Relaxed point defects in CdLi4Ge2Te3Se4 (C2)

Each is one defect in a periodic cell, named by the atoms that it adds and removes. Nearby atoms may have rearranged, and its site needn't be the most stable one. Unless it was free, the lattice is the bulk crystal's, which may come from another functional.

Li in place of one Te atom (Cd4Ge8Li17Se16Te11, charge -2, atomic moments summing to 0.5 μB), relaxed in r2SCAN+rVV10:
56
Lattice="1.1941 6.1199 -9.2361 1.1941 -6.1199 -9.2361 -13.0904 0 0.022" pbc="T T T"
Li -1.557 0.459 -16.713
Ge -5.41 -0.086 -15.882
Se -7.366 -1.225 -15.25
Se -0.804 1.933 -14.891
Li -9.287 0.366 -14.625
Te -11.257 -1.613 -13.879
Te -4.791 1.533 -13.87
Li -6.746 -2.735 -13.351
Li -6.995 3.281 -13.295
Li -0.143 0.381 -13.171
Se -2.087 -1.197 -12.733
Se -8.741 1.672 -12.562
Ge -10.447 -3.179 -11.88
Ge -3.989 -0.095 -11.937
Ge -10.569 2.986 -11.877
Se -5.848 4.527 -11.506
Se 0.708 -4.413 -11.393
Se -5.839 -1.451 -11.349
Se 0.688 1.665 -11.215
Li -0.836 -2.466 -10.987
Li -7.834 0.074 -10.879
Li -1.254 3.208 -10.885
Te -9.817 -1.574 -9.961
Te -3.111 1.323 -9.93
Te -9.76 4.529 -9.94
Te -2.479 -3.777 -9.435
Cd -5.32 3.204 -9.373
Cd -11.892 -5.989 -9.225
Cd -5.081 -2.951 -9.225
Cd 0.845 -0.164 -9.176
Te -7.296 -4.615 -8.569
Te -7.435 1.471 -8.546
Te -0.997 4.565 -8.467
Li -2.13 -1.159 -8.337
Li -9.427 -3.047 -7.682
Li -9.435 3.125 -7.626
Li -4.125 1.074 -7.311
Se -4.672 4.796 -7.269
Se -11.501 -4.377 -7.196
Se -11.413 1.561 -7.161
Se -4.804 -1.358 -7.047
Ge -0.366 -2.848 -6.854
Ge -0.174 2.927 -6.648
Ge -6.755 -0.065 -6.547
Se -8.672 -1.281 -5.992
Se -2.025 1.63 -5.991
Li -3.838 3.34 -5.323
Li -10.446 0.31 -5.152
Li -3.838 -2.638 -5.014
Te -5.944 1.546 -4.688
Te -12.392 -1.546 -4.585
Li -1.37 0.194 -3.988
Se -9.711 1.788 -3.281
Se -3.272 -1.121 -3.12
Ge -5.174 0.161 -2.298
Li -8.916 -0.036 -1.644

Li in place of one Ge atom (Cd4Ge7Li17Se16Te12, charge -3), loosely relaxed in r2SCAN+rVV10:
56
Lattice="1.1941 6.1199 -9.2361 1.1941 -6.1199 -9.2361 -13.0904 0 0.022" pbc="T T T"
Li -1.667 0.078 -16.808
Ge -5.488 -0.073 -15.79
Se -1.204 1.834 -15.319
Se -7.307 -1.353 -15.084
Li -9.101 0.308 -14.487
Te 1.784 -1.452 -13.86
Te -4.882 1.525 -13.78
Li -0.457 0.524 -13.443
Li -6.766 -2.709 -13.072
Se -2.148 -1.221 -12.575
Se -8.605 1.831 -12.518
Ge -10.522 3.101 -11.976
Ge -10.587 -3.054 -11.852
Ge -4.009 -0.039 -11.839
Se 0.718 1.702 -11.437
Se 0.649 -4.384 -11.3
Se -5.847 -1.373 -11.15
Li -1.178 3.257 -10.959
Li -1.205 -2.706 -10.772
Li -7.842 0.164 -10.837
Te -9.801 -1.496 -9.955
Te -3.238 1.665 -10.047
Te -9.699 4.549 -9.97
Te -3.067 -4.613 -9.946
Cd 0.974 0.135 -9.291
Cd -5.461 3.254 -9.343
Cd -11.74 -5.914 -9.12
Cd -5.128 -2.942 -9.035
Te -7.549 1.561 -8.484
Te -0.895 4.555 -8.532
Te -7.407 -4.528 -8.409
Te -0.991 -1.482 -8.445
Li -2.777 0.291 -7.697
Li -9.551 -2.934 -7.589
Li -9.488 3.27 -7.586
Se -4.831 4.722 -7.192
Se -11.253 -4.563 -7.054
Se -4.755 -1.209 -7.055
Se -11.362 1.7 -7.127
Li -0.238 -3.371 -6.648
Ge -6.712 0.017 -6.58
Ge -0.129 3.04 -6.592
Se -8.624 -1.172 -5.951
Se -2.008 1.85 -5.86
Li -3.874 3.412 -5.27
Li -3.997 -2.785 -5.194
Li -10.54 0.316 -5.146
Te -12.447 -1.575 -4.69
Te -5.947 1.628 -4.602
Li -8.093 -2.641 -4.007
Li -1.271 0.271 -4.003
Se -3.281 -1.202 -3.376
Se -9.871 1.88 -3.303
Ge -5.117 0.032 -2.648
Se -7.095 -1.217 -2.149
Li -9.067 0.269 -1.558

Li in place of one Ge atom (Cd4Ge7Li17Se16Te12, charge -2, atomic moments summing to 0.6 μB), loosely relaxed in r2SCAN+rVV10:
56
Lattice="1.1941 6.1199 -9.2361 1.1941 -6.1199 -9.2361 -13.0904 0 0.022" pbc="T T T"
Li -1.663 0.18 -16.926
Se -3.564 -1.356 -16.388
Ge -5.461 -0.073 -15.796
Se -7.271 -1.358 -15.085
Li -9.084 0.276 -14.486
Te -11.295 -1.471 -13.846
Te -4.831 1.564 -13.813
Li -0.356 0.723 -13.586
Li -6.913 3.444 -13.251
Li -6.753 -2.708 -13.074
Se -2.044 -1.059 -12.635
Se -8.615 1.788 -12.512
Ge -10.515 3.045 -11.912
Ge -10.589 -3.063 -11.838
Ge -3.97 0.016 -11.849
Se 0.705 1.641 -11.409
Se 0.647 -4.38 -11.267
Se -5.798 -1.345 -11.194
Li -1.237 -2.728 -10.908
Li -1.145 3.263 -10.92
Li -7.835 0.149 -10.811
Te -3.1 -4.608 -10.077
Te -3.184 1.65 -9.997
Te -9.828 -1.51 -9.918
Te -9.709 4.518 -9.932
Cd -5.396 3.241 -9.262
Cd 0.95 0.021 -9.222
Cd -11.743 -5.939 -9.12
Cd -5.157 -2.951 -9.095
Te -1.239 -1.591 -8.465
Te -7.546 1.586 -8.483
Te -0.902 4.568 -8.5
Te -7.393 -4.571 -8.438
Li -9.482 -2.974 -7.571
Li -2.905 0.294 -7.594
Li -9.519 3.23 -7.55
Se -11.202 -4.587 -7.061
Se -4.853 -1.226 -7.082
Se -11.426 1.634 -7.123
Li -0.015 -3.288 -6.553
Ge -6.787 0.013 -6.583
Ge -0.164 3.016 -6.57
Se -2.331 -3.997 -6.359
Se -8.685 -1.176 -5.933
Se -2.039 1.836 -5.819
Li -4.02 -2.697 -5.237
Li -3.873 3.424 -5.197
Li -10.559 0.323 -5.106
Te -12.465 -1.549 -4.569
Te -5.966 1.586 -4.602
Li -1.31 0.286 -3.946
Se -3.275 -1.243 -3.378
Se -9.863 1.894 -3.283
Ge -5.156 -0.052 -2.688
Se -7.095 -1.308 -2.126
Li -9.065 0.211 -1.585

Cd in place of one Se atom (Cd5Ge8Li16Se15Te12, charge +2), relaxed in r2SCAN+rVV10:
56
Lattice="1.1941 6.1199 -9.2361 1.1941 -6.1199 -9.2361 -13.0904 0 0.022" pbc="T T T"
Li -1.902 0.242 -16.973
Se -3.666 -1.34 -16.418
Ge -5.552 -0.026 -15.911
Se -7.41 -1.231 -15.226
Li -9.095 0.473 -14.62
Li -2.751 -2.642 -14.473
Te -11.173 -1.435 -13.975
Te -4.755 1.608 -13.956
Cd -0.111 0.915 -13.842
Li -6.774 -2.636 -13.3
Se -1.891 -0.946 -12.746
Se -8.655 1.845 -12.594
Ge -10.54 -3.061 -11.882
Ge -3.901 0.136 -11.947
Ge -10.518 3.072 -11.936
Li 0.587 -0.785 -11.523
Se 0.6 -4.275 -11.421
Se -5.704 -1.303 -11.449
Se 0.627 1.78 -11.378
Li -1.433 -2.841 -10.979
Li -7.708 0.214 -10.949
Li -1.266 3.402 -10.876
Te -3.255 -4.558 -10.099
Te -9.917 -1.312 -10.066
Te -9.786 4.669 -10.073
Te -3.102 1.59 -9.989
Cd 1.204 -5.888 -9.325
Cd -5.398 -2.877 -9.304
Cd -5.347 3.186 -9.281
Te -7.534 -4.553 -8.559
Cd 0.985 -0.186 -8.639
Te -7.545 1.574 -8.575
Te -1.024 4.796 -8.48
Te -1.222 -1.849 -8.293
Li -9.42 -2.74 -7.707
Li -9.45 3.316 -7.738
Li -2.925 0.223 -7.6
Se -11.29 -4.339 -7.245
Se -4.901 -1.256 -7.248
Se -11.446 1.839 -7.163
Ge -6.792 0.034 -6.653
Ge -0.279 3.12 -6.669
Ge -0.234 -3.458 -6.404
Se -8.691 -1.13 -5.964
Se -2.123 1.922 -5.948
Li -4.244 -2.456 -5.222
Li -10.48 0.467 -5.228
Te 0.584 -1.559 -4.727
Te -5.988 1.587 -4.665
Li -8.077 -2.669 -4.096
Li -1.417 0.384 -4.103
Se -3.271 -1.168 -3.4
Se -9.823 1.95 -3.313
Ge -5.228 -0.052 -2.74
Se -7.069 -1.397 -2.165
Li -8.974 0.189 -1.699

Cd in place of one Se atom (Cd5Ge8Li16Se15Te12, charge +4), relaxed in r2SCAN+rVV10:
56
Lattice="1.1941 6.1199 -9.2361 1.1941 -6.1199 -9.2361 -13.0904 0 0.022" pbc="T T T"
Se -3.438 -1.344 -16.378
Ge -5.471 -0.161 -15.87
Se -7.304 -1.415 -15.271
Cd -0.953 -0.61 -15.18
Se -1.124 2.09 -15.103
Li -9.109 0.034 -14.462
Te -4.784 1.511 -13.923
Te -11.289 -1.479 -13.772
Li -6.702 -2.81 -13.324
Li -6.827 3.413 -13.216
Se -8.616 1.698 -12.756
Se -1.99 -1.181 -12.693
Li -1.04 1.222 -12.683
Ge -3.99 -0.074 -11.992
Ge -10.431 2.898 -11.954
Ge -10.429 -3.029 -11.773
Se -5.857 -1.366 -11.452
Se -5.575 4.589 -11.342
Se 0.743 -4.29 -11.226
Se 0.727 1.873 -11.151
Li -1.225 -2.803 -10.913
Li -7.767 0.219 -10.887
Li -1.208 3.461 -10.627
Te -9.419 4.512 -10.223
Te -2.976 1.367 -10.066
Te -3.026 -4.596 -9.974
Te -9.679 -1.489 -9.87
Cd -5.246 -2.892 -9.427
Cd -11.774 0.176 -9.158
Cd -5.108 3.104 -9.214
Te -7.329 -4.744 -8.601
Te -1.111 -1.242 -8.596
Te -7.288 1.515 -8.5
Te -0.695 4.801 -8.282
Li -9.305 3.19 -7.818
Li -9.032 -2.898 -7.638
Li -4.186 -4.915 -7.535
Li -3.136 0.337 -7.442
Se -4.823 -1.464 -7.186
Se -11.161 1.694 -7.084
Ge -0.54 -2.673 -6.593
Ge -6.668 -0.11 -6.596
Ge 0.083 2.988 -6.546
Se -1.923 1.925 -5.957
Se -8.581 -1.239 -5.903
Li -10.295 0.4 -5.156
Li -3.952 3.226 -5.2
Li -4.188 -2.458 -5.018
Te -12.364 -1.536 -4.661
Te -5.878 1.427 -4.587
Li -1.323 0.513 -3.979
Se -3.028 -1.19 -3.275
Se -9.774 1.909 -3.268
Ge -4.977 -0.089 -2.617
Li -8.667 0.135 -1.857
Cd -12.872 -0.166 -0.483

Cd in place of one Se atom (Cd5Ge8Li16Se15Te12, charge -2), relaxed in r2SCAN+rVV10:
56
Lattice="1.1941 6.1199 -9.2361 1.1941 -6.1199 -9.2361 -13.0904 0 0.022" pbc="T T T"
Li -1.571 0.24 -16.137
Ge -5.483 -0.092 -15.876
Se -7.352 -1.328 -15.218
Li -9.203 0.308 -14.742
Cd -1.59 2.399 -14.141
Te -11.248 -1.477 -13.881
Te -4.942 1.47 -13.793
Li -6.72 -2.781 -13.272
Li -0.23 0.168 -12.964
Se -8.753 1.737 -12.726
Se -2.144 -1.368 -12.629
Ge -10.583 3.036 -12.046
Ge -10.524 -3.103 -11.912
Ge -3.976 -0.124 -11.871
Se 0.628 -4.358 -11.432
Se 0.643 1.789 -11.279
Se -5.756 -1.543 -11.238
Li -7.703 0.089 -11.141
Li -1.291 3.347 -10.782
Li -1.247 -2.78 -10.694
Te -9.751 4.599 -10.154
Te -9.662 -1.487 -10.094
Te -3.169 1.475 -9.987
Cd 1.208 -5.997 -9.378
Cd -5.339 3.222 -9.374
Te -2.724 -4.515 -9.208
Cd -11.724 0.232 -9.182
Cd -5.038 -3.025 -9.063
Te -7.52 1.515 -8.811
Te -7.351 -4.628 -8.567
Te -0.777 -1.336 -8.478
Te -0.993 4.691 -8.357
Li -9.339 -2.883 -7.767
Li -9.333 3.282 -7.8
Li -2.846 0.122 -7.575
Se -11.2 -4.449 -7.385
Se -4.77 4.765 -7.21
Se -11.228 1.81 -7.09
Se -4.837 -1.346 -7.008
Ge -0.338 -3.465 -6.839
Ge -6.745 0.086 -6.773
Ge -0.119 3.01 -6.611
Se -8.595 -1.216 -6.066
Se -2.002 1.816 -5.909
Li -3.993 3.277 -5.336
Li -10.453 0.274 -5.234
Te 0.605 -1.635 -4.85
Te -6.001 1.505 -4.763
Li -5.389 -1.733 -4.516
Li -1.329 0.217 -4.081
Li -8.281 -2.627 -3.992
Se -9.824 1.822 -3.35
Se -3.246 -1.229 -3.325
Ge -4.992 0.305 -2.376
Se -6.924 -1.389 -2.245
Li -8.89 0.112 -1.723

Cd in place of one Se atom (Cd5Ge8Li16Se15Te12, charge +1, atomic moments summing to 0.6 μB), relaxed in r2SCAN+rVV10:
56
Lattice="1.1941 6.1199 -9.2361 1.1941 -6.1199 -9.2361 -13.0904 0 0.022" pbc="T T T"
Li -1.776 0.272 -16.813
Se -3.649 -1.301 -16.439
Ge -5.536 0.006 -15.897
Se -7.396 -1.197 -15.193
Li -9.176 0.441 -14.604
Cd -0.29 0.898 -13.954
Te -11.256 -1.4 -13.888
Te -4.729 1.611 -13.929
Li -6.779 -2.66 -13.289
Se -1.992 -1.06 -12.702
Se -8.665 1.838 -12.606
Ge -10.544 3.06 -11.974
Ge -10.501 -3.074 -11.899
Ge -3.934 0.087 -11.92
Li 0.384 -0.919 -11.464
Se 0.637 -4.307 -11.414
Se -5.776 -1.297 -11.414
Se 0.621 1.731 -11.384
Li -1.46 -2.93 -10.994
Li -7.761 0.218 -10.923
Li -1.249 3.377 -10.878
Te -9.841 -1.363 -10.058
Te -9.803 4.617 -10.06
Te -3.259 -4.585 -10.01
Te -3.163 1.648 -10.025
Cd -11.878 -5.895 -9.283
Cd -5.387 -2.862 -9.278
Cd -5.387 3.225 -9.284
Cd 1.085 0.245 -8.998
Te -1.025 -1.557 -8.618
Te -7.547 -4.517 -8.529
Te -7.531 1.567 -8.524
Te -1.012 4.746 -8.486
Li -9.501 -2.743 -7.695
Li -2.835 0.247 -7.692
Li -9.439 3.325 -7.675
Se -11.331 -4.363 -7.225
Se -4.812 -1.25 -7.23
Se -11.396 1.862 -7.042
Ge -0.358 -3.38 -6.618
Ge -6.732 0.008 -6.626
Ge -0.249 3.138 -6.615
Se -8.623 -1.179 -5.955
Se -2.099 1.903 -5.943
Li -3.941 3.458 -5.289
Li -4.093 -2.527 -5.241
Li -10.487 0.337 -5.178
Te 0.529 -1.584 -4.759
Te -5.96 1.582 -4.636
Li -8.048 -2.702 -4.079
Li -1.399 0.38 -4.085
Se -3.274 -1.164 -3.371
Se -9.794 1.887 -3.322
Ge -5.221 -0.047 -2.688
Se -7.104 -1.359 -2.162
Li -9.012 0.194 -1.639

Cd in place of one Se atom (Cd5Ge8Li16Se15Te12, charge +3, atomic moments summing to 0.6 μB), relaxed in r2SCAN+rVV10:
56
Lattice="1.1941 6.1199 -9.2361 1.1941 -6.1199 -9.2361 -13.0904 0 0.022" pbc="T T T"
Se -3.466 -1.337 -16.393
Ge -5.476 -0.132 -15.859
Se -7.316 -1.391 -15.266
Cd -0.993 -0.562 -15.185
Se -1.076 2.079 -15.114
Li -9.11 0.062 -14.422
Te -4.788 1.538 -13.919
Te -11.304 -1.475 -13.779
Li -6.722 -2.786 -13.305
Li -6.819 3.45 -13.223
Se -2.016 -1.189 -12.69
Li -0.994 1.201 -12.716
Se -8.613 1.756 -12.746
Ge -3.99 -0.039 -11.983
Ge -10.448 2.972 -11.979
Ge -10.439 -3.035 -11.788
Se -5.859 -1.34 -11.436
Se 0.723 -4.295 -11.26
Se -5.66 4.672 -11.326
Se 0.746 1.868 -11.149
Li -1.198 -2.748 -10.875
Li -7.781 0.244 -10.9
Li -1.199 3.44 -10.657
Te -9.46 4.523 -10.165
Te -3 1.405 -10.066
Te -3.033 -4.563 -9.987
Te -9.663 -1.487 -9.891
Cd -5.227 -2.848 -9.39
Cd -5.11 3.112 -9.264
Cd -11.825 0.138 -9.16
Te -7.333 -4.68 -8.565
Te -0.967 -1.441 -8.493
Te -7.304 1.54 -8.51
Te -0.735 4.774 -8.286
Li -9.329 3.183 -7.792
Li -9.093 -2.873 -7.619
Li -4.119 -4.914 -7.513
Li -2.947 0.236 -7.527
Se -4.789 -1.402 -7.174
Se -11.176 1.678 -7.081
Ge -0.161 -3.108 -6.674
Ge -6.654 -0.065 -6.605
Ge 0.068 2.972 -6.545
Se -1.933 1.896 -5.969
Se -8.565 -1.204 -5.913
Li -3.941 3.227 -5.213
Li -4.102 -2.496 -5.069
Li -10.405 0.313 -5.133
Te -12.465 -1.547 -4.653
Te -5.896 1.468 -4.59
Li -1.351 0.473 -3.994
Se -3.091 -1.182 -3.265
Se -9.798 1.9 -3.312
Ge -5.027 -0.056 -2.611
Li -8.761 0.187 -1.791
Cd -12.915 -0.144 -0.464

Cd in place of one Se atom (Cd5Ge8Li16Se15Te12, charge -1, atomic moments summing to 0.6 μB), relaxed in r2SCAN+rVV10:
56
Lattice="1.1941 6.1199 -9.2361 1.1941 -6.1199 -9.2361 -13.0904 0 0.022" pbc="T T T"
Li -1.595 0.323 -16.319
Ge -5.482 -0.088 -15.894
Se -7.332 -1.322 -15.2
Li -9.17 0.301 -14.688
Cd -1.475 2.459 -14.104
Te -11.211 -1.503 -13.885
Te -4.861 1.48 -13.838
Li -6.761 -2.75 -13.228
Li -7.048 3.42 -13.224
Li -0.171 0.109 -12.981
Se -2.143 -1.342 -12.67
Se -8.731 1.707 -12.665
Ge -10.574 3.002 -12.027
Ge -10.511 -3.125 -11.904
Ge -3.964 -0.1 -11.893
Se 0.643 -4.386 -11.43
Se -5.79 -1.455 -11.257
Se 0.628 1.767 -11.303
Li -7.735 0.128 -11.001
Li -1.23 -2.778 -10.797
Li -1.27 3.35 -10.766
Te -9.738 4.581 -10.155
Te -9.685 -1.514 -10.059
Te -3.162 1.486 -10.007
Te -2.893 -4.457 -9.453
Cd -5.325 3.201 -9.356
Cd -11.85 -5.996 -9.34
Cd -11.792 0.179 -9.203
Cd -5.182 -2.937 -9.078
Te -7.504 1.545 -8.67
Te -7.419 -4.61 -8.549
Te -0.833 -1.425 -8.486
Te -0.982 4.712 -8.364
Li -9.377 3.303 -7.764
Li -9.374 -2.85 -7.692
Li -2.846 0.134 -7.601
Se -11.203 -4.467 -7.331
Se -4.752 4.804 -7.254
Se -11.265 1.788 -7.139
Se -4.826 -1.327 -6.983
Ge -0.309 -3.478 -6.801
Ge -6.721 0.085 -6.665
Ge -0.123 3.012 -6.617
Se -8.574 -1.201 -5.981
Se -1.998 1.811 -5.925
Li -3.943 3.323 -5.39
Li -10.477 0.29 -5.256
Te 0.603 -1.682 -4.859
Te -5.957 1.591 -4.68
Li -5.391 -1.839 -4.533
Li -1.311 0.217 -4.1
Se -3.234 -1.275 -3.372
Se -9.824 1.794 -3.355
Ge -4.987 0.191 -2.433
Se -6.921 -1.387 -2.236
Li -8.892 0.125 -1.711

Cd in place of one Te atom (Cd5Ge8Li16Se16Te11, charge +2), relaxed in r2SCAN+rVV10:
56
Lattice="1.1941 6.1199 -9.2361 1.1941 -6.1199 -9.2361 -13.0904 0 0.022" pbc="T T T"
Li -1.726 0.141 -16.708
Ge -5.52 -0.156 -15.745
Se -0.956 1.983 -15.223
Se -7.506 -1.222 -15.145
Li -9.31 0.561 -14.658
Te -11.245 -1.61 -13.981
Te -4.745 1.42 -13.74
Li -0.182 0.37 -13.484
Li -6.871 -2.723 -13.249
Li -6.757 3.338 -13.163
Se -8.676 1.843 -12.592
Se -1.915 -1.242 -12.53
Ge -10.496 -3.149 -11.965
Ge -10.519 3.133 -11.978
Ge -3.889 -0.197 -11.849
Se 0.654 1.794 -11.565
Se 0.667 -4.337 -11.334
Se -5.76 -1.51 -11.297
Li -7.67 0.156 -10.979
Li -1.25 -2.868 -10.826
Li -1.258 3.229 -10.824
Te -9.638 -1.585 -10.08
Te -3.073 -4.667 -9.891
Te -3.009 1.284 -9.851
Te -9.789 4.566 -9.944
Cd -11.352 0.493 -9.621
Cd -5.222 3.231 -9.25
Cd 1.192 -5.925 -9.235
Cd -5.249 -3.028 -9.158
Te -7.361 1.467 -8.49
Te -0.979 4.588 -8.483
Te -7.424 -4.634 -8.378
Li -9.479 -2.898 -7.666
Cd -1.794 -0.581 -7.724
Li -9.406 3.144 -7.592
Se -11.619 -4.129 -7.263
Li -4.242 1.223 -7.272
Se -11.382 1.515 -7.22
Se -4.665 -1.361 -7.107
Se -4.788 4.638 -7.018
Ge -0.414 -2.741 -6.74
Ge -0.109 2.944 -6.727
Ge -6.671 -0.134 -6.561
Se -1.963 1.599 -6.013
Se -8.508 -1.365 -5.915
Li -10.305 0.271 -5.269
Li -4.019 -2.782 -5.144
Li -3.78 3.31 -5.094
Te -12.452 -1.377 -4.652
Te -5.931 1.507 -4.594
Li -1.413 0.294 -3.889
Se -3.262 -1.291 -3.321
Se -9.81 1.735 -3.319
Ge -5.092 -0.059 -2.609
Se -6.992 -1.371 -2.057
Li -8.996 0.146 -1.527

Cd in place of one Te atom (Cd5Ge8Li16Se16Te11, charge +4), loosely relaxed in r2SCAN+rVV10:
56
Lattice="1.1941 6.1199 -9.2361 1.1941 -6.1199 -9.2361 -13.0904 0 0.022" pbc="T T T"
Li -1.793 0.332 -16.894
Se -3.619 -1.263 -16.345
Ge -5.533 0.009 -15.826
Se -7.429 -1.109 -15.081
Se -0.654 1.773 -15.026
Li -9.363 0.357 -14.552
Li -2.572 -2.5 -14.451
Te -11.113 -1.649 -13.809
Te -4.813 1.646 -13.837
Li -6.696 -2.78 -13.4
Li -6.872 3.466 -13.214
Li 0.434 0.401 -13.022
Se -8.885 1.986 -12.677
Se -1.975 -0.829 -12.62
Cd -1.82 2.117 -12.411
Ge -4.087 -0.012 -11.89
Ge -10.346 -3.161 -11.826
Se -5.855 -1.434 -11.439
Se -5.711 4.673 -11.372
Se 0.83 -4.428 -11.277
Ge -10.368 2.92 -11.259
Li -1.095 -2.787 -11.175
Li -7.691 0.298 -11.058
Se 0.598 2.033 -10.971
Li -2.1 4.151 -10.382
Te -3.03 -4.621 -10.243
Te -9.655 -1.381 -10.099
Te -3.236 1.539 -9.917
Te -9.484 4.725 -9.789
Cd -5.287 -3.08 -9.416
Cd -11.769 -5.995 -9.183
Cd -11.868 -0.006 -9.152
Cd -5.412 3.251 -9.108
Te -1.125 -1.504 -8.598
Te -7.484 -4.578 -8.514
Te -7.547 1.543 -8.534
Te -0.836 4.796 -8.193
Li -9.304 -2.683 -7.782
Se -4.831 -1.34 -7.439
Li -2.936 0.246 -7.407
Li -9.44 3.217 -7.411
Se -11.265 -4.17 -7.16
Ge -0.26 -3.277 -7.076
Se -11.383 1.6 -7.102
Ge -6.705 -0.1 -6.725
Ge -0.119 2.961 -6.528
Se -8.56 -1.254 -5.938
Se -2.067 1.904 -5.827
Li -3.927 -2.71 -5.64
Li -10.227 0.45 -5.207
Te -5.82 1.509 -4.819
Li -1.333 0.439 -3.967
Se -3.207 -1.305 -3.586
Se -9.64 1.799 -3.237
Ge -5.161 -0.062 -2.854
Li -8.694 0.189 -1.646

Cd in place of one Te atom (Cd5Ge8Li16Se16Te11, charge -2), loosely relaxed in r2SCAN+rVV10:
56
Lattice="1.1941 6.1199 -9.2361 1.1941 -6.1199 -9.2361 -13.0904 0 0.022" pbc="T T T"
Li -1.769 0.204 -16.868
Se -3.696 -1.337 -16.443
Ge -5.525 0.011 -15.81
Se -0.923 1.793 -15.198
Se -7.404 -1.187 -15.102
Li -9.199 0.448 -14.417
Te -11.293 -1.442 -13.801
Te -4.814 1.621 -13.847
Li -7.084 3.431 -13.26
Li -6.661 -2.675 -13.233
Li -0.264 0.486 -13.194
Se -2.125 -1.147 -12.654
Se -8.634 1.705 -12.338
Ge -4.005 0.021 -11.892
Ge -10.509 -3.025 -11.822
Ge -10.508 3.11 -11.826
Se 0.762 -4.5 -11.444
Se -5.823 -1.353 -11.286
Se 0.679 1.75 -11.242
Li -1.246 -2.945 -11.115
Li -1.25 3.261 -10.86
Li -7.747 0.149 -10.662
Te -3.125 -4.638 -10.049
Te -3.278 1.665 -10.045
Te -9.776 -1.513 -9.873
Te -9.663 4.579 -9.817
Cd -5.596 3.144 -9.261
Cd -11.838 -6.043 -9.245
Cd 1.12 0.129 -9.214
Cd -5.115 -2.859 -9.147
Te -0.964 -1.649 -8.775
Te -1.007 4.644 -8.496
Te -7.431 -4.41 -8.393
Te -7.519 1.39 -8.274
Li -2.621 0.264 -7.815
Li -9.66 -2.965 -7.538
Li -9.386 3.221 -7.535
Se -4.424 -1.263 -7.23
Se -11.527 -4.527 -7.133
Se -11.455 1.772 -7.114
Ge -0.285 -2.985 -6.627
Ge -0.203 3.126 -6.584
Ge -6.663 -0.494 -6.472
Se -2.1 1.901 -5.973
Se -9.436 -1.296 -5.741
Li -3.881 -2.733 -5.328
Li -3.999 3.428 -5.271
Li -10.196 0.881 -5.232
Cd -11.79 -1.876 -4.911
Te -5.937 1.496 -4.663
Li -1.641 0.448 -4.049
Se -3.304 -1.277 -3.355
Se -9.73 1.981 -3.151
Ge -5.206 -0.037 -2.702
Se -7.123 -1.331 -2.141
Li -9.006 0.237 -1.485

Cd in place of one Te atom (Cd5Ge8Li16Se16Te11, charge -4), relaxed in r2SCAN+rVV10:
56
Lattice="1.1941 6.1199 -9.2361 1.1941 -6.1199 -9.2361 -13.0904 0 0.022" pbc="T T T"
Li -1.621 0.489 -16.728
Se -3.559 -1.218 -16.552
Ge -5.484 0.031 -15.937
Se -7.378 -1.195 -15.24
Se -0.791 1.834 -14.841
Li -9.215 0.339 -14.444
Te -4.837 1.601 -13.975
Te -11.24 -1.42 -13.729
Li -6.957 3.256 -13.37
Li -6.86 -2.668 -13.263
Li -0.196 0.319 -13.011
Se -2.112 -1.278 -12.699
Se -8.707 1.763 -12.458
Li -1.622 -3.695 -12.221
Ge -3.979 -0.012 -11.872
Ge -10.514 -3.037 -11.812
Ge -10.535 3.095 -11.843
Se -5.997 4.444 -11.471
Se -5.94 -1.381 -11.314
Se 0.658 1.885 -11.228
Se 0.676 -4.304 -11.15
Li -7.805 0.178 -10.759
Li -1.288 3.418 -10.838
Te -9.768 -1.457 -9.905
Te -9.747 4.626 -9.898
Te -3.025 1.559 -9.817
Te -2.698 -3.883 -9.61
Cd -0.941 -1.751 -9.328
Cd -5.284 3.159 -9.313
Cd -5.203 -2.788 -9.212
Cd 0.952 0.104 -9.234
Cd -11.891 -5.977 -9.032
Te -7.375 -4.535 -8.681
Te -1.084 4.756 -8.492
Te -7.438 1.554 -8.428
Li -9.398 -2.95 -7.681
Li -9.494 3.171 -7.592
Li -2.94 0.359 -7.429
Se -11.393 1.61 -7.134
Se -11.34 -4.387 -7.017
Se -4.776 -1.282 -7.043
Ge -0.298 -2.97 -6.714
Ge -6.675 0.024 -6.477
Ge -0.251 3.019 -6.515
Se -8.59 -1.247 -5.976
Se -2.162 1.727 -5.555
Li -4.057 3.425 -5.418
Li -10.376 0.363 -5.235
Li -3.874 -2.714 -5.114
Te -12.349 -1.465 -4.594
Te -6.062 1.583 -4.494
Li -1.269 0.159 -3.778
Se -3.358 -1.121 -3.268
Se -9.834 1.839 -3.288
Ge -5.294 -0.011 -2.242
Li -8.946 0.041 -1.71
